Relaxed surfaces of Zr3Re3OsBe2 (P4322)

Miller indices refer to the conventional cell with roughly a = 5.1 Å, c = 21.7 Å. A slab's termination, or an adsorbate's site, needn't be the most stable one. Unless it was free, the lattice is the bulk crystal's, which may come from another functional.

A (113) slab (32 Be, 16 Os, 48 Re and 48 Zr atoms), relaxed in r2SCAN with the first 48 atoms held:
144
Lattice="7.2522 0 0 3.6261 24.2827 0 0 0 27.9226" pbc="T T F"
Zr 7.251 11.284 11.949
Zr 3.626 19.415 11.906
Zr 3.627 3.214 11.961
Re 0.904 1.973 12.3
Re 4.557 10.101 12.321
Re 6.348 14.09 12.35
Re 2.692 6.079 12.358
Re 8.187 18.218 12.362
Re 9.947 22.22 12.364
Zr 5.474 0.781 12.748
Zr 5.419 16.957 12.741
Zr 1.793 8.887 12.754
Re 6.321 3.624 13.131
Re 4.561 7.626 13.134
Re 2.722 11.755 13.145
Re 6.318 19.766 13.137
Re 8.183 15.744 13.175
Re 4.531 23.871 13.195
Zr 3.625 14.561 13.547
Zr 7.253 22.63 13.534
Zr 7.252 6.43 13.589
Be 2.681 1.191 13.939
Be 4.508 5.252 13.931
Os 6.415 9.309 13.902
Be 8.198 13.309 13.984
Be 2.745 17.359 14
Os 4.464 21.388 14.025
Zr 1.833 4.003 14.363
Zr 5.404 12.11 14.369
Zr 9.085 20.217 14.374
Os 4.464 2.832 14.712
Be 2.745 6.861 14.737
Be 8.198 10.91 14.753
Os 6.415 14.911 14.836
Be 4.508 18.968 14.806
Be 9.933 23.029 14.798
Zr 7.252 17.79 15.148
Zr 7.253 1.589 15.203
Zr 3.625 9.659 15.191
Re 4.531 0.349 15.542
Re 6.318 4.454 15.6
Re 8.183 8.476 15.563
Re 2.722 12.465 15.592
Re 4.561 16.594 15.604
Re 6.321 20.596 15.606
Zr 5.419 7.263 15.996
Zr 9.045 15.333 15.983
Zr 5.474 23.439 15.99
Be 9.983 20.814 7.742
Os 0.752 0.442 7.905
Be 8.132 16.5 7.895
Zr 1.605 7.381 8.049
Zr 9.095 23.605 8.014
Zr 5.426 15.441 8.058
Os 4.392 6.199 8.465
Be 2.616 10.145 8.537
Os 6.589 18.114 8.506
Be 4.464 22.331 8.5
Be 6.36 2.025 8.591
Be 8.193 14.265 8.585
Zr 7.167 21.139 8.654
Zr 7.149 4.83 8.803
Zr 3.515 12.989 8.765
Re 4.561 3.622 9.147
Re 8.118 11.818 9.135
Re 2.767 15.701 9.133
Re 6.337 23.805 9.084
Re 6.292 7.591 9.206
Re 4.545 19.901 9.18
Zr 1.876 2.385 9.42
Zr 9.059 18.592 9.377
Zr 5.432 10.518 9.544
Re 2.59 5.283 9.798
Re 6.289 13.343 9.818
Re 4.5 1.237 9.928
Re 8.087 9.25 9.868
Re 4.541 17.387 9.877
Re 9.909 21.425 9.882
Zr 7.232 0.016 10.34
Zr 3.557 8.103 10.323
Zr 7.229 16.229 10.375
Be 8.135 6.88 10.71
Os 2.747 10.987 10.669
Be 4.602 14.968 10.744
Be 6.383 19.023 10.743
Be 6.265 2.87 10.755
Os 8.072 23.02 10.797
Zr 5.42 5.627 11.142
Zr 5.447 21.835 11.132
Zr 9.038 13.761 11.165
Be 2.685 0.368 11.55
Os 0.843 4.446 11.454
Be 6.346 8.493 11.506
Be 4.569 12.53 11.497
Os 2.804 16.576 11.588
Be 8.103 20.607 11.554
Re 2.689 1.984 16.38
Re 0.92 6.005 16.385
Re 6.355 10.119 16.365
Re 4.55 14.14 16.432
Re 9.951 18.123 16.393
Re 8.176 22.245 16.439
Zr 3.623 4.819 16.824
Zr 7.258 12.972 16.777
Zr 3.667 20.981 16.781
Os 2.771 7.698 17.119
Be 0.86 3.598 17.168
Be 4.555 11.705 17.201
Be 6.332 15.761 17.218
Os 8.11 19.76 17.234
Be 9.896 23.856 17.232
Zr 5.419 2.324 17.578
Zr 1.868 10.507 17.634
Zr 5.473 18.533 17.64
Be 4.588 9.309 17.909
Os 0.84 1.16 18.03
Be 6.363 5.223 17.986
Be 8.148 17.326 17.974
Be 6.345 21.328 17.977
Os 2.802 13.235 18.165
Zr 7.209 8.09 18.538
Zr 3.525 16.149 18.507
Zr 7.2 24.228 18.567
Re 6.456 11.002 18.69
Re 8.081 14.918 18.737
Re 4.524 22.927 18.739
Re 10.047 19.01 18.82
Re 2.641 2.828 18.855
Re 4.563 6.95 18.854
Zr 5.498 13.735 19.129
Zr 1.739 5.598 19.17
Zr 9.127 21.83 19.209
Re 2.782 8.586 19.44
Re 6.384 16.561 19.414
Re 6.201 0.421 19.532
Re 4.52 4.305 19.458
Re 4.619 20.559 19.521
Re 8.289 12.405 19.617
Zr 3.925 11.108 19.913
Zr 7.345 19.33 19.88
Zr 7.137 3.062 19.994
Be 4.57 2.025 20.118
Be 6.371 21.986 20.06
Os 6.342 5.857 20.203

A (116) slab (32 Be, 16 Os, 48 Re and 48 Zr atoms), relaxed in r2SCAN:
144
Lattice="7.2522 0 0 0 30.7354 0 0 0 25.3065" pbc="T T F"
Re 2.743 26.202 7.747
Be 2.853 0.665 7.78
Re 2.694 5.662 7.828
Be 6.259 8.167 7.817
Re 6.621 13.403 7.776
Os 6.583 18.433 7.818
Zr 7.167 10.829 8.771
Zr 1.854 13.387 8.776
Zr 7.192 15.981 8.752
Zr 1.752 18.524 8.833
Zr 7.111 21.118 8.814
Zr 0.012 0.714 8.94
Os 4.51 1.94 8.884
Zr 1.964 3.226 8.871
Zr 7.162 5.681 8.86
Re 4.458 6.919 8.905
Zr 1.781 8.158 8.887
Re 4.505 9.582 8.867
Re 4.575 17.221 8.868
Zr 1.866 23.745 8.866
Zr 7.25 26.293 8.885
Zr 1.967 28.803 8.908
Re 4.631 30.101 8.87
Be 4.499 4.444 8.986
Be 4.61 12.049 9.009
Be 4.665 14.708 9.025
Be 4.469 22.414 9.011
Os 4.452 24.935 8.991
Re 4.434 27.634 8.989
Re 4.543 19.863 9.052
Re 2.617 21.098 9.906
Re 6.341 23.678 9.947
Re 2.675 10.836 9.951
Os 2.806 15.952 9.981
Re 2.702 0.657 10.111
Re 6.364 3.189 10.083
Be 2.654 5.698 10.13
Os 6.366 8.321 10.094
Re 6.351 13.337 10.091
Be 6.392 18.488 10.122
Be 2.599 26.245 10.092
Be 6.322 28.827 10.171
Be 0.902 9.567 11.334
Be 0.941 12.106 11.322
Zr 3.593 13.428 11.313
Re 0.951 14.671 11.331
Zr 5.431 15.991 11.336
Zr 3.669 18.561 11.289
Be 0.881 19.797 11.334
Zr 5.488 0.573 11.416
Be 0.937 1.929 11.363
Re 0.9 4.398 11.405
Re 0.904 7.006 11.398
Zr 3.588 8.253 11.393
Zr 5.399 10.812 11.362
Re 0.95 17.265 11.36
Zr 5.431 21.105 11.361
Os 0.807 22.336 11.359
Zr 3.568 23.683 11.353
Re 0.904 24.96 11.418
Zr 5.426 26.232 11.385
Re 0.894 27.516 11.391
Os 0.839 30.129 11.376
Zr 3.636 3.138 11.472
Zr 5.41 5.742 11.457
Zr 3.632 28.773 11.476
Os 2.775 5.747 12.633
Re 2.71 10.816 12.569
Be 2.718 15.912 12.625
Re 6.347 18.497 12.608
Re 2.677 21.106 12.596
Be 6.281 23.656 12.571
Re 2.721 0.638 12.699
Be 6.344 3.223 12.681
Re 6.336 8.319 12.737
Os 6.402 13.388 12.673
Be 2.655 26.215 12.735
Re 6.303 28.764 12.71
Zr 1.784 13.393 13.85
Zr 0.01 15.998 13.834
Zr 0.006 21.098 13.831
Re 4.576 1.87 13.946
Zr 1.773 8.323 13.944
Zr 7.214 10.882 13.914
Re 4.53 12.129 13.908
Re 4.526 14.738 13.902
Be 4.563 17.206 13.944
Zr 1.862 18.562 13.891
Os 4.465 19.741 13.931
Re 4.52 22.354 13.916
Zr 1.8 23.638 13.921
Re 4.53 24.911 13.888
Os 4.433 27.535 13.948
Zr 1.805 28.765 13.946
Zr 0.042 0.574 14.017
Zr 1.805 3.144 13.97
Re 4.577 4.464 13.975
Zr 7.219 5.707 13.993
Be 4.567 7.029 13.984
Be 4.528 9.568 13.973
Zr 7.194 26.187 13.953
Be 4.507 30.074 13.973
Be 2.696 21.044 15.136
Be 2.766 0.647 15.184
Re 2.725 5.798 15.216
Os 2.74 10.815 15.213
Be 6.281 13.437 15.176
Re 2.738 15.947 15.223
Re 6.328 18.478 15.196
Be 6.225 23.625 15.214
Os 6.432 3.183 15.326
Re 6.301 8.299 15.356
Re 2.715 26.193 15.359
Re 6.243 28.773 15.4
Be 1.039 4.427 16.281
Be 0.984 7.086 16.298
Be 0.873 14.691 16.321
Re 0.807 22.237 16.317
Os 0.826 24.935 16.315
Be 0.843 27.456 16.296
Re 0.917 30.008 16.254
Re 0.949 1.914 16.439
Re 0.879 9.553 16.439
Zr 5.407 10.977 16.42
Re 0.832 12.216 16.402
Zr 3.535 13.454 16.447
Zr 5.59 15.909 16.436
Os 0.884 17.195 16.422
Zr 3.638 18.421 16.366
Re 1.005 19.769 16.436
Zr 5.593 21.067 16.399
Zr 3.624 23.577 16.422
Zr 5.492 26.125 16.441
Zr 5.378 0.611 16.473
Zr 5.48 5.748 16.53
Zr 3.541 8.306 16.536
Zr 3.485 28.752 16.492
Zr 3.566 3.154 16.554
Os 2.957 0.702 17.488
Re 2.995 5.732 17.531
Be 2.633 10.968 17.49
Re 6.32 13.473 17.478
Be 6.479 18.47 17.527
Re 6.37 23.669 17.559
